Relaxed surfaces of Mg2Ti3O8 (P63mc)

Miller indices refer to the conventional cell with roughly a = 6.0 Å, c = 9.5 Å. A slab's termination, or an adsorbate's site, needn't be the most stable one. Unless it was free, the lattice is the bulk crystal's, which may come from another functional.

A (11-22) slab (20 Mg, 80 O and 30 Ti atoms), relaxed in r2SCAN with the first 48 atoms held:
130
Lattice="10.2458 0 0 0 11.0561 0 0 0 27.1206" pbc="T T F"
Mg 1.708 5.474 11.489
Mg 3.415 11.002 11.489
Ti 4.289 2.961 11.607
Ti 0.834 8.489 11.607
Ti 9.412 2.924 11.665
Ti 5.957 8.452 11.665
Mg 6.831 0.789 12.023
Mg 8.538 6.318 12.023
O 5.96 3.737 12.105
O 9.409 9.265 12.105
O 0.837 3.706 12.154
O 4.286 9.234 12.154
O 4.93 1.186 12.274
O 0 1.302 12.348
O 0.193 6.714 12.274
O 5.123 6.83 12.348
Ti 1.668 2.151 12.886
Ti 3.455 7.679 12.886
O 2.658 0.484 13.382
O 8.572 2.93 13.379
O 2.465 6.012 13.382
O 6.797 8.459 13.379
O 3.415 3.043 13.45
O 1.708 8.571 13.45
O 7.781 0.305 13.665
O 7.588 5.833 13.665
Mg 6.831 3.891 13.988
Mg 8.538 9.419 13.988
Ti 9.412 1.378 14.106
Ti 5.957 6.906 14.106
Ti 4.289 1.342 14.164
Ti 0.834 6.87 14.164
Mg 3.415 4.735 14.522
Mg 1.708 10.263 14.522
O 0.837 2.155 14.604
O 4.286 7.683 14.604
O 5.96 2.124 14.653
O 9.409 7.652 14.653
O 5.316 5.132 14.773
O 0 5.247 14.846
O 10.053 10.66 14.773
O 5.123 10.775 14.846
Ti 6.791 0.569 15.384
Ti 8.578 6.097 15.384
O 3.449 1.348 15.878
O 7.588 4.43 15.881
O 1.674 6.876 15.878
O 7.781 9.958 15.881
O 0.182 4.509 7.355
O 4.941 10.037 7.355
Ti 1.674 5.05 8.165
Ti 3.449 10.578 8.165
O 1.816 0.552 8.468
O 6.915 0.569 8.548
O 2.721 3.585 8.471
O 3.307 6.08 8.468
O 8.454 6.097 8.548
O 2.402 9.113 8.471
O 7.781 3.409 8.721
O 7.588 8.938 8.721
Ti 9.249 4.641 8.869
Ti 6.119 10.169 8.869
Mg 8.496 1.517 9.166
Mg 6.873 7.045 9.166
Ti 4.207 4.635 9.332
Ti 0.916 10.163 9.332
Mg 1.675 2.24 9.481
O 5.906 5.288 9.536
Mg 3.447 7.768 9.481
O 9.463 10.816 9.536
O 0.802 5.289 9.684
O 4.321 10.817 9.684
O 10.056 2.634 9.853
O 5.027 2.919 9.868
O 5.312 8.162 9.853
O 0.096 8.447 9.868
Ti 6.84 3.712 10.294
Ti 8.529 9.24 10.294
O 7.75 2.068 10.952
O 3.471 4.62 10.988
O 8.482 4.595 10.979
O 7.619 7.596 10.952
O 1.652 10.148 10.988
O 6.887 10.123 10.979
O 2.636 1.899 11.186
O 2.487 7.427 11.186
O 8.521 1.426 15.986
O 6.847 6.954 15.986
O 2.438 4.2 16.228
O 2.685 9.728 16.228
Mg 1.667 2.286 16.425
Mg 3.455 7.814 16.425
Ti 0.9 5.325 16.486
Ti 4.223 10.853 16.486
Ti 6.002 5.282 16.682
Ti 9.366 10.81 16.682
Mg 8.47 3.117 17.009
Mg 6.898 8.645 17.009
O 5.901 0.511 17.106
O 9.468 6.039 17.106
O 0.819 0.575 17.236
O 4.304 6.103 17.236
O 0.129 3.495 17.288
O 4.994 9.023 17.288
O 5.088 3.623 17.363
O 0.035 9.151 17.363
Ti 3.545 4.612 18.093
Ti 1.578 10.14 18.093
O 6.87 5.223 18.375
O 8.498 10.751 18.375
O 1.69 5.451 18.472
O 3.433 10.979 18.472
O 7.537 2.548 18.58
O 7.832 8.076 18.58
Mg 6.766 0.662 18.946
O 2.337 2.892 18.851
Mg 8.602 6.19 18.946
O 2.786 8.42 18.851
Ti 6.059 3.501 18.99
Ti 0.701 3.886 18.968
Ti 9.31 9.03 18.99
Ti 4.422 9.414 18.968
Mg 3.634 1.628 19.397
Mg 1.489 7.156 19.397
O 4.406 4.582 19.605
O 0.717 10.11 19.605
O 5.412 1.987 19.825
O 9.956 7.516 19.825
O 9.66 4.57 19.873
O 5.708 10.098 19.873

A (11-21) slab (16 Mg, 64 O and 24 Ti atoms), relaxed in r2SCAN with the first 40 atoms held:
104
Lattice="10.2458 0 0 5.1229 9.7977 0 0 0 26.7339" pbc="T T F"
Mg 6.831 6.177 11.296
O 2.658 2.728 11.58
Mg 13.661 7.129 11.597
O 5.316 7.577 11.739
O 10.246 7.707 11.78
O 7.781 2.627 11.898
Ti 4.289 3.757 12.116
Ti 9.412 3.777 12.051
Ti 8.578 8.666 12.084
O 11.083 4.655 12.335
O 5.96 4.637 12.39
O 11.92 9.545 12.362
O 6.831 9.672 12.403
Mg 8.538 0.832 12.706
Mg 1.708 1.784 13.007
O 7.588 7.181 12.989
O 10.053 2.231 13.149
O 5.123 2.362 13.19
O 12.711 7.08 13.308
Ti 6.791 3.32 13.494
Ti 5.957 8.209 13.526
Ti 11.08 8.23 13.461
O 9.409 9.107 13.744
O 3.449 4.2 13.772
O 8.538 4.327 13.812
O 14.532 9.09 13.8
Mg 11.953 5.284 14.116
O 7.781 1.835 14.399
Mg 8.538 6.236 14.417
O 10.439 6.684 14.559
O 5.123 6.814 14.6
O 2.658 1.734 14.718
Ti 4.289 2.884 14.871
Ti 9.412 2.864 14.936
Ti 13.7 7.773 14.904
O 11.083 3.745 15.21
O 5.96 3.762 15.154
O 6.797 8.652 15.182
O 11.953 8.779 15.222
Mg 8.538 9.737 15.525
O 7.288 8.819 7.267
O 5.254 4.233 7.525
O 9.345 0.605 7.896
Ti 6.023 9.745 8.017
Ti 6.752 4.955 8.183
O 8.402 6.003 8.215
O 3.26 6.058 8.208
Mg 8.503 7.96 8.602
Mg 11.909 6.979 8.758
O 7.788 3.614 8.866
Ti 4.07 4.738 8.936
O 10.415 8.281 8.988
O 2.638 3.469 9.102
O 5.198 8.477 9.116
Ti 9.273 4.806 9.419
Ti 13.718 9.719 9.424
O 1.732 0.625 9.501
O 10.998 5.441 9.46
O 5.873 5.564 9.587
O 6.93 0.734 9.697
Mg 3.372 1.773 10.021
O 12.809 8.127 10.085
Mg 6.768 2.592 10.223
O 4.909 3.048 10.415
O 10.138 3.281 10.379
O 7.619 7.969 10.469
Ti 11.015 9.135 10.525
Ti 11.937 4.15 10.597
Ti 6.015 9.047 10.68
O 4.251 0.19 10.93
O 9.512 0.335 10.941
O 3.321 5.208 10.993
O 8.573 5.212 11.026
Mg 6.845 0.875 15.756
O 12.722 6.289 15.867
O 4.97 1.342 16.024
O 10.246 1.423 16.009
Ti 11.112 7.277 16.24
O 7.706 6.104 16.307
Ti 1.601 2.527 16.429
Ti 5.911 7.213 16.401
O 8.532 3.299 16.591
O 14.518 8.181 16.61
O 3.433 3.452 16.659
O 9.493 8.338 16.704
Mg 6.731 4.297 16.904
O 5.312 5.725 17.237
O 10.342 5.923 17.248
O 7.72 0.893 17.435
Mg 3.421 5.343 17.401
O 2.741 1.063 17.555
Ti 9.31 1.821 17.606
Ti 4.387 2.097 17.589
Ti 8.575 7.106 17.699
O 10.96 2.839 17.934
O 6.939 7.97 17.946
O 11.913 7.823 18.084
Mg 13.505 9.006 18.076
O 5.679 3.007 18.244
Mg 6.51 9.78 18.36
O 9.837 0.394 18.754
Ti 11.145 6.356 18.862
O 12.523 5.302 19.024
O 9.338 6.818 19.354

A (10-11) slab (12 Mg, 48 O and 18 Ti atoms), relaxed in r2SCAN with the first 37 atoms held:
78
Lattice="5.9154 0 0 2.9577 10.6532 0 0 0 28.9581" pbc="T T F"
O 2.958 8.762 11.842
O 5.915 8.895 11.876
O 5.915 6.24 12.147
Ti 4.403 7.55 12.135
Ti 7.428 7.55 12.135
O 1.312 0.867 12.232
O 4.604 0.867 12.232
O 2.958 6.267 12.382
O 2.958 3.058 12.531
O 5.915 3.158 12.625
Mg 5.915 10.651 12.839
Ti 5.915 1.393 13.649
Mg 5.915 4.914 13.588
O 4.407 7.555 14.043
O 7.423 7.555 14.043
Ti 2.958 6.346 14.329
Mg 2.958 3.217 14.605
O 1.646 4.869 14.647
O 4.269 4.869 14.647
O 2.958 10.362 14.628
O 5.915 10.149 14.732
O 1.45 1.801 14.821
O 4.466 1.801 14.821
Mg 5.915 8.133 15.354
Ti 1.445 0.189 15.843
Ti 4.471 0.189 15.843
O 5.915 6.299 16.333
O 2.958 6.432 16.368
O 2.958 3.776 16.639
Ti 1.445 5.086 16.626
Ti 4.471 5.086 16.626
O 4.604 9.056 16.723
O 7.227 9.056 16.723
O 5.915 3.803 16.874
O 5.915 0.594 17.023
O 2.958 0.694 17.116
Mg 2.958 8.188 17.331
O 2.958 0.296 7.048
O 2.958 8.861 7.46
O 5.915 0.698 7.558
Ti 4.393 10.135 7.712
Ti 7.438 10.135 7.712
O 1.582 3.552 7.819
O 4.333 3.552 7.819
O 5.915 8.648 7.939
Mg 5.915 2.607 8.243
Ti 2.958 3.68 8.855
Mg 2.958 8.189 9.41
O 4.372 9.924 9.551
O 7.458 9.924 9.551
Ti 5.915 8.653 9.731
O 2.958 2.159 10.097
O 4.581 7.302 10.137
O 7.249 7.302 10.137
O 5.915 2.019 10.199
Mg 5.915 5.582 10.247
O 1.511 4.338 10.42
O 4.405 4.338 10.42
Mg 5.915 0.115 10.911
Ti 1.523 2.771 11.283
Ti 4.392 2.771 11.283
Mg 2.958 2.414 18.119
Ti 5.915 9.525 18.058
O 4.513 5.13 18.547
O 7.318 5.13 18.547
Ti 5.915 3.67 18.738
Mg 5.915 0.884 18.991
O 1.29 2.46 19.114
O 4.626 2.46 19.114
O 5.915 8.058 19.157
Mg 2.958 5.845 19.277
O 4.474 10.206 19.347
O 7.357 10.206 19.347
O 2.958 7.741 19.38
Ti 4.428 8.796 20.445
Ti 7.403 8.796 20.445
O 5.915 8.802 21.535
O 2.958 9.074 21.513

A (20-21) slab (20 Mg, 80 O and 30 Ti atoms), relaxed in r2SCAN with the first 44 atoms held:
130
Lattice="5.9154 0 0 2.9577 19.3708 0 0 0 27.0513" pbc="T T F"
Mg 5.915 16.16 11.584
O 2.958 5.161 12.074
O 5.915 5.28 12.141
O 4.407 14.833 12.123
O 7.423 14.833 12.123
O 1.312 2.96 12.291
O 4.604 2.96 12.291
O 2.958 12.752 12.42
O 4.407 9.886 12.502
O 7.423 9.886 12.502
O 5.915 0.187 12.55
O 2.958 0.324 12.553
O 5.915 12.569 12.57
Mg 5.915 7.212 12.671
Mg 2.958 2.256 13.083
Ti 2.958 8.777 13.06
Ti 4.403 18.446 13.116
Ti 7.428 18.446 13.116
O 5.915 17.175 13.432
Ti 5.915 3.8 13.547
Ti 4.403 13.501 13.49
Ti 7.428 13.501 13.49
Mg 5.915 10.753 13.642
O 1.646 7.413 13.712
O 4.269 7.413 13.712
O 2.958 17.256 13.655
Mg 2.958 5.797 14.054
O 2.958 14.169 14.544
O 1.45 4.47 14.593
O 4.466 4.47 14.593
O 5.915 14.288 14.612
O 4.604 11.968 14.761
O 7.227 11.968 14.761
O 5.915 2.389 14.89
O 2.958 2.206 15.04
O 5.915 9.195 15.021
O 2.958 9.332 15.023
O 4.407 18.894 14.972
O 7.423 18.894 14.972
Mg 5.915 16.22 15.141
Ti 2.958 17.785 15.53
Ti 1.445 8.084 15.587
Ti 4.471 8.084 15.587
Mg 2.958 11.264 15.553
O 2.175 4.782 7.423
O 5.914 14.291 7.508
O 4.387 11.03 7.618
O 7.415 11.039 7.621
O 2.958 14.213 7.609
O 2.808 1.615 7.704
O 5.977 1.732 7.812
Mg 2.938 9.623 8.059
Ti 5.904 10.256 8.188
Ti 4.4 0.817 8.331
Mg 1.454 3.147 8.294
Ti 1.382 0.388 8.357
O 8.751 18.646 8.403
Mg 2.95 12.208 8.487
Ti 4.504 14.696 8.605
Ti 7.325 14.702 8.602
O 4.569 8.695 8.745
O 7.215 8.687 8.727
O 5.919 18.687 8.723
Ti 2.808 5.541 8.834
Mg 5.877 7.257 9.265
O 4.527 5.816 9.552
O 5.916 15.623 9.59
O 4.303 13.282 9.746
O 7.525 13.288 9.745
O 2.959 15.639 9.693
O 2.872 3.874 9.843
O 1.413 6.009 9.856
O 5.97 3.552 10.041
O 2.937 10.52 9.984
O 1.453 0.904 10.072
O 4.337 1.053 10.087
O 5.905 10.692 10.074
Mg 2.93 17.546 10.094
Ti 5.917 19.019 10.608
Ti 1.503 9.421 10.69
Ti 4.384 9.442 10.683
Mg 5.916 12.582 10.663
Ti 4.557 4.373 10.867
O 5.894 8.212 11
Ti 1.566 4.55 11.206
O 2.951 8.252 11.153
Ti 2.957 14.232 11.173
O 4.591 17.788 11.16
O 7.232 17.801 11.169
Mg 5.918 1.744 11.263
O 2.957 6.782 15.846
Ti 1.453 3.089 15.985
Ti 4.462 3.093 15.981
O 5.937 6.819 16.037
Mg 2.958 0.407 16.233
Ti 5.807 12.78 16.243
O 4.277 16.389 16.215
O 7.554 16.375 16.216
Mg 2.95 14.665 16.487
O 4.485 13.636 16.995
O 5.915 3.728 17.058
O 2.959 3.978 17.069
O 7.339 13.63 17.129
O 1.647 1.644 17.217
O 4.264 1.645 17.221
O 5.824 11.382 17.349
O 2.949 18.392 17.272
O 1.496 8.414 17.427
O 4.459 8.384 17.376
O 2.796 11.144 17.509
Mg 2.968 5.958 17.651
O 5.911 18.348 17.673
Ti 5.935 7.101 17.921
Ti 4.495 17.033 17.964
Ti 7.336 17.042 17.96
Mg 5.915 1.921 18.327
Mg 3.049 9.405 18.29
Ti 2.96 2.691 18.524
Ti 7.662 12.404 18.512
O 1.287 5.992 18.616
O 4.653 6.001 18.609
O 5.917 16.074 18.58
O 2.953 16.45 18.819
Ti 4.647 11.747 18.928
Mg 5.92 4.501 19.063
O 1.429 3.005 19.395
O 4.488 3.013 19.396
O 3.193 12.872 19.429
O 4.239 10.197 19.587
O 6.267 12.264 19.682

A (10-10) slab (8 Mg, 32 O and 12 Ti atoms), relaxed in r2SCAN with the first 22 atoms held:
52
Lattice="5.9154 0 0 0 9.3406 0 0 0 24.9458" pbc="T T F"
O 2.958 2.545 10.799
O 0 2.678 10.765
Mg 0 4.681 10.765
Ti 2.958 6.293 10.805
Mg 0 8.352 10.765
Ti 1.513 1.622 11.639
Ti 4.403 1.622 11.639
O 1.508 7.215 11.636
O 4.407 7.215 11.636
O 0 0.48 12.28
O 2.958 0.617 12.473
O 2.958 5.287 12.473
O 0 5.15 12.666
O 1.508 2.545 13.31
O 4.407 2.545 13.31
Ti 1.513 6.293 13.307
Ti 4.403 6.293 13.307
Ti 2.958 1.622 14.141
O 2.958 7.215 14.147
Mg 0 0.01 14.181
Mg 0 3.682 14.181
O 0 7.348 14.181
O 2.958 5.844 7.239
O 0 5.431 7.349
O 1.458 2.341 8.242
O 4.457 2.341 8.242
Ti 1.413 6.197 8.218
Ti 4.503 6.197 8.218
O 0 7.384 8.857
Ti 0 1.753 9.015
Mg 2.958 3.392 8.958
Mg 2.958 0.109 9.218
O 2.958 7.419 9.184
O 1.641 5.099 9.697
O 4.275 5.099 9.697
O 1.307 0.447 10.099
O 4.609 0.447 10.099
O 1.307 5.117 14.846
O 4.609 5.117 14.846
O 1.641 0.429 15.249
O 4.275 0.429 15.249
Mg 2.958 4.779 15.728
O 2.958 2.749 15.762
Ti 0 6.423 15.931
Mg 2.958 8.062 15.987
O 0 2.713 16.089
Ti 1.413 1.527 16.728
Ti 4.503 1.527 16.728
O 1.458 7.011 16.704
O 4.457 7.011 16.704
O 0 0.761 17.597
O 2.958 1.174 17.707

A (11-23) slab (20 Mg, 80 O and 30 Ti atoms), relaxed in r2SCAN with the first 55 atoms held:
130
Lattice="10.2458 0 0 5.1229 12.8833 0 0 0 26.7286" pbc="T T F"
Mg 8.538 8.817 11.221
Ti 11.08 11.027 11.234
Ti 11.914 4.562 11.259
Ti 5.957 10.98 11.284
O 2.658 2.831 11.423
O 10.439 9.157 11.544
Mg 8.538 0.633 11.606
O 5.123 9.256 11.639
O 7.781 2.6 11.666
O 8.572 5.231 11.894
O 9.409 11.693 11.873
O 14.532 11.653 11.916
O 3.415 5.327 11.986
Mg 1.708 1.357 12.293
Ti 9.412 3.567 12.307
Ti 13.7 9.985 12.331
Ti 4.289 3.52 12.356
O 12.711 8.254 12.495
O 10.053 1.697 12.617
O 5.123 1.796 12.711
Mg 6.831 6.056 12.678
O 7.588 8.023 12.738
O 11.083 4.233 12.945
O 5.96 4.192 12.988
O 6.797 10.654 12.967
O 11.953 10.75 13.058
Ti 6.791 2.525 13.404
Mg 3.415 6.78 13.366
Ti 11.08 8.943 13.428
Ti 5.957 8.99 13.379
O 7.781 0.794 13.568
O 5.316 7.12 13.689
O 2.658 0.563 13.81
O 10.246 7.219 13.783
Mg 8.538 11.479 13.75
O 3.449 3.194 14.039
O 4.286 9.656 14.018
O 8.538 3.29 14.13
O 9.409 9.615 14.06
Mg 11.953 12.203 14.438
Ti 4.289 1.53 14.451
Ti 9.412 1.483 14.5
Ti 8.578 7.948 14.476
O 7.588 6.217 14.64
Mg 1.708 4.019 14.822
O 10.053 12.543 14.761
O 2.465 5.986 14.882
O 5.123 12.642 14.855
O 5.96 2.195 15.09
O 11.083 2.155 15.132
O 11.92 8.617 15.111
O 6.831 8.713 15.203
Ti 1.668 0.488 15.548
Mg 8.538 4.743 15.51
Ti 11.08 6.953 15.523
O 10.07 0.466 7.333
O 13.846 9.138 7.67
Ti 8.589 0.853 8.253
O 12.639 12.256 8.255
O 5.12 5.948 8.391
Ti 4.454 7.843 8.395
O 7.596 11.976 8.434
O 6.269 8.269 8.537
Mg 6.771 10.172 8.619
O 1.814 1.807 8.741
Ti 1.019 0.312 8.828
O 6.971 1.838 8.757
Mg 13.632 10.677 8.919
O 7.891 4.94 9.19
Ti 6.052 0.236 9.315
Ti 6.862 6.523 9.293
O 5.249 11.035 9.429
O 2.693 4.615 9.535
O 10.328 11.337 9.496
O 4.341 0.845 9.64
Mg 3.358 2.599 9.577
O 9.475 0.81 9.774
O 3.49 7.332 9.848
O 8.507 7.287 9.927
Mg 6.913 3.354 10.037
Ti 4.195 5.466 10.016
Ti 8.553 12.032 10.124
Ti 9.351 5.636 10.326
O 4.981 3.715 10.382
O 7.651 10.267 10.356
O 12.684 10.042 10.543
O 10.233 3.872 10.566
O 11.086 6.266 10.701
Mg 12.022 8.068 10.676
O 6.008 6.255 10.799
O 6.897 12.764 10.874
O 11.899 12.78 10.919
Ti 6.005 6.926 15.653
O 7.756 11.661 15.705
O 10.418 5.041 15.846
O 5.091 5.145 15.901
Mg 13.723 9.478 16.014
O 12.912 11.481 16.023
O 8.584 1.207 16.142
O 9.416 7.548 16.163
O 3.423 1.289 16.275
O 4.33 7.579 16.294
Ti 14.656 12.27 16.508
Mg 6.84 10.194 16.656
Ti 3.549 5.952 16.81
O 4.98 10.595 16.782
Ti 9.361 12.352 16.767
Mg 6.814 1.897 16.886
O 7.545 3.862 16.906
O 10.133 10.485 16.915
O 0.796 0.269 17.166
O 2.346 4.097 17.187
O 6.857 6.502 17.243
O 5.933 0.068 17.331
O 11.897 6.683 17.402
Ti 6.03 4.645 17.475
Mg 3.57 2.692 17.59
Ti 10.961 5.036 17.609
Ti 11.746 11.07 17.674
O 12.76 9.53 17.756
O 5.388 3.001 17.965
Mg 8.542 7.358 18.045
O 7.773 9.259 18.04
O 4.391 5.594 18.289
O 8.595 11.926 18.331
O 9.628 5.485 18.569
Mg 11.697 8.272 18.643
Ti 9.272 10.121 18.611
O 9.889 8.395 19.099
O 11.009 10.831 19.279

A (10-14) slab (20 Mg, 80 O and 30 Ti atoms), relaxed in r2SCAN with the first 62 atoms held:
130
Lattice="5.9154 0 0 0 22.52 0 0 0 27.9773" pbc="T T F"
O 0 8.91 11.6
Mg 2.958 5.018 11.76
O 2.958 8.791 11.804
O 1.45 13.491 11.781
O 4.466 13.491 11.781
O 0 19.819 11.76
O 2.958 20.051 11.804
Mg 0 6.986 11.961
Ti 2.958 21.987 12.027
O 0 1.469 12.128
O 2.958 1.494 12.263
Ti 1.513 9.968 12.373
Ti 4.403 9.968 12.373
Mg 2.958 16.692 12.669
O 1.312 17.752 12.702
O 4.604 17.752 12.702
O 1.646 6.316 12.782
O 4.269 6.316 12.782
O 2.958 11.114 12.864
O 0 11.2 12.971
Ti 1.513 19.71 13.065
Ti 4.403 19.71 13.065
Mg 2.958 13.17 13.177
O 1.508 21.613 13.211
O 4.407 21.613 13.211
Ti 2.958 7.69 13.411
O 2.958 4.249 13.724
Mg 0 0.357 13.885
O 0 4.13 13.929
O 1.508 8.829 13.906
O 4.407 8.829 13.906
O 2.958 15.157 13.885
O 0 15.39 13.929
Mg 2.958 2.325 14.086
Ti 0 17.325 14.152
O 2.958 19.328 14.253
O 0 19.352 14.388
Ti 1.445 5.306 14.498
Ti 4.471 5.306 14.498
Mg 0 12.031 14.794
O 1.646 13.09 14.827
O 4.269 13.09 14.827
O 1.312 1.655 14.907
O 4.604 1.655 14.907
O 0 6.453 14.989
O 2.958 6.539 15.096
Ti 1.445 15.048 15.19
Ti 4.471 15.048 15.19
Mg 0 8.509 15.302
O 1.45 16.951 15.336
O 4.466 16.951 15.336
Ti 0 3.029 15.536
O 0 22.107 15.849
O 1.45 4.168 16.031
O 4.466 4.168 16.031
O 0 10.496 16.009
Mg 2.958 18.215 16.01
O 2.958 10.729 16.054
O 2.958 21.989 16.054
Mg 0 20.183 16.21
Ti 2.958 12.664 16.277
O 0 14.666 16.378
O 0 18.485 7.308
O 2.958 18.217 7.545
Ti 1.449 19.333 8.227
Ti 4.466 19.333 8.227
O 2.958 20.637 8.284
O 1.598 15.725 8.499
O 4.317 15.725 8.499
Mg 0 16.799 8.542
O 0 20.528 8.741
Ti 2.958 16.816 8.899
Mg 2.958 22.4 9.123
O 2.958 13.646 9.542
O 2.958 1.846 9.646
O 1.409 18.208 9.606
O 4.506 18.208 9.606
O 0 2.294 9.682
O 0 13.466 9.659
O 0 5.969 10.213
Ti 1.468 14.607 10.241
Ti 4.448 14.607 10.241
Ti 0 4.267 10.294
Mg 0 21.317 10.548
Mg 2.958 12.064 10.643
O 0 15.876 10.605
O 1.617 22.38 10.561
O 4.299 22.38 10.561
O 1.359 11.026 10.718
O 4.557 11.026 10.718
O 2.958 15.917 10.788
Ti 1.457 1.831 10.896
Ti 4.459 1.831 10.896
Ti 0 12.195 11.137
Mg 0 17.854 11.145
O 1.529 3.779 11.152
O 4.386 3.779 11.152
O 2.958 14.633 16.463
Ti 1.503 0.553 16.753
Ti 4.412 0.553 16.753
Mg 2.958 7.33 16.853
O 1.677 19.485 16.934
O 4.239 19.485 16.934
O 1.35 8.448 17.047
O 4.566 8.448 17.047
O 2.958 1.752 17.214
O 0 1.888 17.238
Ti 1.501 10.345 17.308
Ti 4.415 10.345 17.308
Mg 2.958 3.682 17.418
Ti 2.958 20.716 17.438
O 1.536 12.288 17.53
O 4.379 12.288 17.53
Mg 0 13.358 17.731
O 0 6.118 18.135
O 1.564 21.986 18.141
O 4.352 21.986 18.141
O 2.958 6.059 18.36
Ti 0 8.152 18.638
O 0 10.065 18.615
O 2.958 10.114 18.564
Mg 0 2.784 18.885
O 1.571 3.863 18.995
O 4.344 3.863 18.995
Ti 1.339 5.593 19.326
Ti 4.577 5.593 19.326
O 1.356 7.68 19.785
O 4.559 7.68 19.785
Mg 2.958 8.646 19.756
O 0 5.409 20.582

A (10-10) slab with OH added as an adsorbate (1 H, 8 Mg, 33 O and 12 Ti atoms, net moment 1 μB), relaxed in r2SCAN with the first 37 atoms held:
54
Lattice="5.9154 0 0 0 9.3406 0 0 0 24.9458" pbc="T T F"
O 2.958 5.844 5.989
O 0 5.431 6.099
O 1.458 2.341 6.992
O 4.457 2.341 6.992
Ti 1.413 6.197 6.968
Ti 4.503 6.197 6.968
O 0 7.383 7.607
Mg 2.958 3.392 7.708
Ti 0 1.753 7.765
O 2.958 7.419 7.934
Mg 2.958 0.109 7.968
O 1.641 5.099 8.447
O 4.275 5.099 8.447
O 1.307 0.446 8.849
O 4.609 0.446 8.849
O 2.958 2.545 9.549
O 0 2.678 9.515
Mg 0 4.681 9.515
Mg 0 8.352 9.515
Ti 2.958 6.293 9.555
Ti 1.513 1.622 10.389
Ti 4.403 1.622 10.389
O 1.508 7.215 10.386
O 4.407 7.215 10.386
O 0 0.48 11.03
O 2.958 0.617 11.223
O 2.958 5.287 11.223
O 0 5.15 11.416
O 1.508 2.545 12.06
O 4.407 2.545 12.06
Ti 1.513 6.293 12.057
Ti 4.403 6.293 12.057
Mg 0 0.01 12.931
Ti 2.958 1.622 12.891
Mg 0 3.682 12.931
O 2.958 7.215 12.897
O 0 7.348 12.931
O 1.327 5.136 13.537
O 4.597 5.124 13.668
O 4.292 0.418 14.013
O 1.649 0.453 13.988
O 2.964 2.736 14.508
Mg 2.874 4.759 14.614
Mg 3.098 8.153 14.632
Ti 5.908 6.292 14.743
O 0.005 2.694 14.79
O 1.355 7.525 15.339
Ti 1.43 1.543 15.476
Ti 4.519 1.553 15.48
O 4.473 6.964 15.47
O 1.328 5.328 16.006
O 0.006 0.815 16.38
O 2.973 1.194 16.464
H 1.4 5.722 16.882

A (10-10) slab with OH added as an adsorbate (1 H, 8 Mg, 33 O and 12 Ti atoms, net moment 1 μB), relaxed in r2SCAN with the first 37 atoms held:
54
Lattice="5.9154 0 0 0 9.3406 0 0 0 24.9458" pbc="T T F"
O 2.958 5.844 5.989
O 0 5.431 6.099
O 1.458 2.341 6.992
O 4.457 2.341 6.992
Ti 1.413 6.197 6.968
Ti 4.503 6.197 6.968
O 0 7.383 7.607
Mg 2.958 3.392 7.708
Ti 0 1.753 7.765
O 2.958 7.419 7.934
Mg 2.958 0.109 7.968
O 1.641 5.099 8.447
O 4.275 5.099 8.447
O 1.307 0.446 8.849
O 4.609 0.446 8.849
O 2.958 2.545 9.549
O 0 2.678 9.515
Mg 0 4.681 9.515
Mg 0 8.352 9.515
Ti 2.958 6.293 9.555
Ti 1.513 1.622 10.389
Ti 4.403 1.622 10.389
O 1.508 7.215 10.386
O 4.407 7.215 10.386
O 0 0.48 11.03
O 2.958 0.617 11.223
O 2.958 5.287 11.223
O 0 5.15 11.416
O 1.508 2.545 12.06
O 4.407 2.545 12.06
Ti 1.513 6.293 12.057
Ti 4.403 6.293 12.057
Mg 0 0.01 12.931
Ti 2.958 1.622 12.891
Mg 0 3.682 12.931
O 2.958 7.215 12.897
O 0 7.348 12.931
O 1.313 5.147 13.633
O 4.602 5.147 13.632
O 1.654 0.415 13.931
O 4.265 0.419 13.929
O 2.958 2.586 14.626
Mg 2.958 5.668 14.618
Ti 0.002 6.428 14.639
O 5.91 2.581 14.684
Mg 2.963 8.351 14.879
Ti 4.494 1.531 15.442
O 1.534 6.978 15.404
O 4.383 6.975 15.405
Ti 1.44 1.513 15.456
O 5.913 0.228 15.874
O 2.956 0.747 16.313
O 0.014 1.984 17.055
H 0.015 1.379 17.808

A (10-10) slab (8 Mg, 32 O and 12 Ti atoms), relaxed in r2SCAN with the first 37 atoms held:
52
Lattice="5.9154 0 0 0 9.3406 0 0 0 24.9458" pbc="T T F"
O 2.958 5.844 5.989
O 0 5.431 6.099
O 1.458 2.341 6.992
O 4.457 2.341 6.992
Ti 1.413 6.197 6.968
Ti 4.503 6.197 6.968
O 0 7.383 7.607
Mg 2.958 3.392 7.708
Ti 0 1.753 7.765
O 2.958 7.419 7.934
Mg 2.958 0.109 7.968
O 1.641 5.099 8.447
O 4.275 5.099 8.447
O 1.307 0.446 8.849
O 4.609 0.446 8.849
O 2.958 2.545 9.549
O 0 2.678 9.515
Mg 0 4.681 9.515
Mg 0 8.352 9.515
Ti 2.958 6.293 9.555
Ti 1.513 1.622 10.389
Ti 4.403 1.622 10.389
O 1.508 7.215 10.386
O 4.407 7.215 10.386
O 0 0.48 11.03
O 2.958 0.617 11.223
O 2.958 5.287 11.223
O 0 5.15 11.416
O 1.508 2.545 12.06
O 4.407 2.545 12.06
Ti 1.513 6.293 12.057
Ti 4.403 6.293 12.057
Mg 0 0.01 12.931
Ti 2.958 1.622 12.891
Mg 0 3.682 12.931
O 2.958 7.215 12.897
O 0 7.348 12.931
O 1.32 5.067 13.475
O 4.622 5.181 13.734
O 1.644 0.401 14.022
O 4.28 0.454 13.991
O 2.944 2.769 14.509
Mg 2.865 4.897 14.566
Ti 0.056 6.399 14.668
Mg 3.018 8.039 14.748
O 0.008 2.729 14.821
O 1.726 6.617 15.403
Ti 1.427 1.549 15.473
Ti 4.509 1.552 15.47
O 4.716 7.287 15.459
O 0.009 0.807 16.359
O 2.968 1.184 16.455
